Relaxed crystal structures

Ba2Ag3InSn4 (P-4m2), relaxed in r2SCAN:
{"group": "P-4m2", "cell": {"a": 4.783, "c": 12.037}, "sites": [["Ba", "2g", 0, 0.5, 0.2514], ["Ag", "1a", 0, 0, 0], ["Ag", "2g", 0, 0.5, 0.6312], ["In", "1b", 0.5, 0.5, 0], ["Sn", "1c", 0.5, 0.5, 0.5], ["Sn", "1d", 0, 0, 0.5], ["Sn", "2g", 0, 0.5, 0.8609]]}

Nb6InSn (Pm-3), relaxed in r2SCAN:
{"group": "Pm-3", "cell": {"a": 5.307}, "sites": [["In", "1a", 0, 0, 0], ["Sn", "1b", 0.5, 0.5, 0.5], ["Nb", "6f", 0.2517, 0, 0.5]]}

Nb6InGa (Pm-3), relaxed in r2SCAN:
{"group": "Pm-3", "cell": {"a": 5.236}, "sites": [["In", "1a", 0, 0, 0], ["Ga", "1b", 0.5, 0.5, 0.5], ["Nb", "6f", 0.257, 0, 0.5]]}

Ta2Nb4InSb (Pmmm), relaxed in r2SCAN:
{"group": "Pmmm", "cell": {"a": 5.261, "b": 5.262, "c": 5.36}, "sites": [["In", "1a", 0, 0, 0], ["Sb", "1h", 0.5, 0.5, 0.5], ["Nb", "2j", 0.2474, 0, 0.5], ["Nb", "2o", 0.5, 0.2587, 0], ["Ta", "2r", 0, 0.5, 0.2514]]}

TaNb5InSb (Pmm2), relaxed in r2SCAN:
{"group": "Pmm2", "cell": {"a": 5.273, "b": 5.278, "c": 5.336}, "sites": [["In", "1a", 0, 0, 0], ["Sb", "1d", 0.5, 0.5, 0.5034], ["Nb", "2e", 0.25, 0, 0.5], ["Nb", "2h", 0.5, 0.2574, 0.0036], ["Ta", "1b", 0, 0.5, 0.254], ["Nb", "1b", 0, 0.5, 0.7493]]}

Nb5MoInSn (Pmm2), relaxed in r2SCAN:
{"group": "Pmm2", "cell": {"a": 5.283, "b": 5.234, "c": 5.288}, "sites": [["In", "1a", 0, 0, 0], ["Sn", "1d", 0.5, 0.5, 0.5007], ["Nb", "2e", 0.2478, 0, 0.4969], ["Nb", "2h", 0.5, 0.2533, 0.0029], ["Mo", "1b", 0, 0.5, 0.2605], ["Nb", "1b", 0, 0.5, 0.7424]]}

TiNb5InSb (Pmm2), relaxed in r2SCAN:
{"group": "Pmm2", "cell": {"a": 5.248, "b": 5.315, "c": 5.299}, "sites": [["In", "1a", 0, 0, 0], ["Sb", "1d", 0.5, 0.5, 0.487], ["Nb", "2e", 0.2537, 0, 0.5009], ["Nb", "2h", 0.5, 0.2553, -0.0128], ["Ti", "1b", 0, 0.5, 0.2433], ["Nb", "1b", 0, 0.5, 0.7478]]}

HfNb5InSb (Pmm2), relaxed in r2SCAN:
{"group": "Pmm2", "cell": {"a": 5.304, "b": 5.354, "c": 5.361}, "sites": [["In", "1a", 0, 0, 0], ["Sb", "1d", 0.5, 0.5, 0.5038], ["Nb", "2e", 0.2554, 0, 0.5053], ["Nb", "2h", 0.5, 0.2542, 0.0002], ["Hf", "1b", 0, 0.5, 0.2513], ["Nb", "1b", 0, 0.5, 0.7554]]}

TaNb5InBi (Pmm2), relaxed in PBEsol:
{"group": "Pmm2", "cell": {"a": 5.271, "b": 5.267, "c": 5.331}, "sites": [["In", "1a", 0, 0, 0], ["Bi", "1d", 0.5, 0.5, 0.506], ["Nb", "2e", 0.246, 0, 0.5002], ["Nb", "2h", 0.5, 0.2547, 0.0056], ["Ta", "1b", 0, 0.5, 0.2512], ["Nb", "1b", 0, 0.5, 0.7527]]}

HfNb5InSb (Pmm2), relaxed in PBEsol:
{"group": "Pmm2", "cell": {"a": 5.266, "b": 5.305, "c": 5.307}, "sites": [["In", "1a", 0, 0, 0], ["Sb", "1d", 0.5, 0.5, 0.5054], ["Nb", "2e", 0.2571, 0, 0.5054], ["Nb", "2h", 0.5, 0.2533, 0.0017], ["Hf", "1b", 0, 0.5, 0.2527], ["Nb", "1b", 0, 0.5, 0.7549]]}

HfNb11In2Sb2 (Fmm2), relaxed in r2SCAN:
{"group": "Fmm2", "cell": {"a": 10.597, "b": 10.65, "c": 10.674}, "sites": [["In", "8c", 0, 0.2487, 0], ["Sb", "8d", 0.2493, 0, 0.25], ["Nb", "16e", 0.1269, 0.25, 0.2513], ["Nb", "16e", 0.2514, 0.1226, -0.001], ["Hf", "4a", 0, 0, 0.1249], ["Nb", "4a", 0, 0, 0.3838], ["Nb", "4a", 0, 0, 0.625], ["Nb", "4a", 0, 0, 0.8662]]}

TaNb5InSb (Cmmm), relaxed in r2SCAN:
{"group": "Cmmm", "cell": {"a": 10.552, "b": 10.553, "c": 5.334}, "sites": [["In", "4i", 0, 0.2505, 0], ["Sb", "4h", 0.2501, 0, 0.5], ["Nb", "8q", 0.1251, 0.2487, 0.5], ["Nb", "8p", 0.2485, 0.1216, 0], ["Ta", "4k", 0, 0, 0.2516], ["Nb", "4l", 0, 0.5, 0.2538]]}

TaNb5InSb (P4mm), relaxed in r2SCAN:
{"group": "P4mm", "cell": {"a": 3.5, "c": 12.309}, "sites": [["In", "1a", 0, 0, 0], ["Nb", "1b", 0.5, 0.5, 0.1339], ["Ta", "1a", 0, 0, 0.2522], ["Nb", "1b", 0.5, 0.5, 0.3735], ["Sb", "1a", 0, 0, 0.4997], ["Nb", "1b", 0.5, 0.5, 0.6279], ["Nb", "1a", 0, 0, 0.7473], ["Nb", "1b", 0.5, 0.5, 0.8656]]}
